Computed properties of Ra3SrTe4 (Cmmm)

Ra3SrTe4 was derived from Ra3SrS4 (Cmmm; itself a constructed crystal) by replacing S by Te.

r2SCAN: meta-GGA DFT (our DFT code), gave the structure
HSE06: hybrid DFT (our DFT code), at the r2SCAN geometry
PBEsol: plane-wave DFT (our DFT code), relaxed for itself
PET-MAD-S 1.6: machine-learned potential, relaxed for itself

Computing times, on virtual CPUs of a shared AMD EPYC server
Method | k-points | One run
r2SCAN (our DFT code) | 4×4×6 | 94 s on 1 CPU
PBEsol (our DFT code) | 4×4×6 | 84 s on 1 CPU
TASK (VASP) | 4×4×6 | not given
mBJ (VASP) | 4×4×6 | not given
DD-RSH-CAM (VASP) | 2×2×3 | not given
HSE06 (our DFT code) | 2×2×3 | 36 s on 2 CPUs
PET-MAD-S 1.6 | n/a | under 1 s on 1 CPU
One run is the wall time to compute the 8-atom cell from scratch, at fixed geometry with those k-points, plus any analysis of its bands, orbitals and charges, which differs between methods. One run of DD-RSH-CAM (VASP) leaves out the run for its permittivity.

Spin-orbit coupling is left out of the properties listed below, though the crystal holds Ra and Te.

The crystal is orthorhombic, Cmmm (No. 65), with a = 10.094 Å, b = 14.265 Å, c = 5.043 Å. Its sites are Te 4h (0.2630, 0, 1/2), 4i (0, 0.2569, 0); Sr 2b (0, 1/2, 0); Ra 2a (0, 0, 0), 4f (1/4, 1/4, 1/2). Ra has 6 Te at 3.57 to 3.66 Å; Sr has 6 Te at 3.47 to 3.48 Å.

At 0 K, r2SCAN finds no imaginary vibration at the zone centre.

Property | r2SCAN | HSE06 | PBEsol | PET-MAD-S 1.6
Band gap (eV) | 2.19 | 2.52 | 1.64 | n/a
Formation energy (eV/atom) | −1.995 | n/a | −1.659 | n/a
Volume per atom (Å³) | 45.38 | n/a | 43.20 | 45.39
Mean static permittivity | 11.7 | n/a | 13.0 | n/a
Bulk modulus (GPa) | n/a | n/a | 31 | 26
Harmonic-mean hole mass (m_e) | 0.43 | n/a | 0.36 | n/a

In r2SCAN the gap is nearly direct; the valence edge is mainly Te p; the conduction edge is mainly Ra d. TASK in the program VASP disagrees on the band gap, giving 3.30 eV.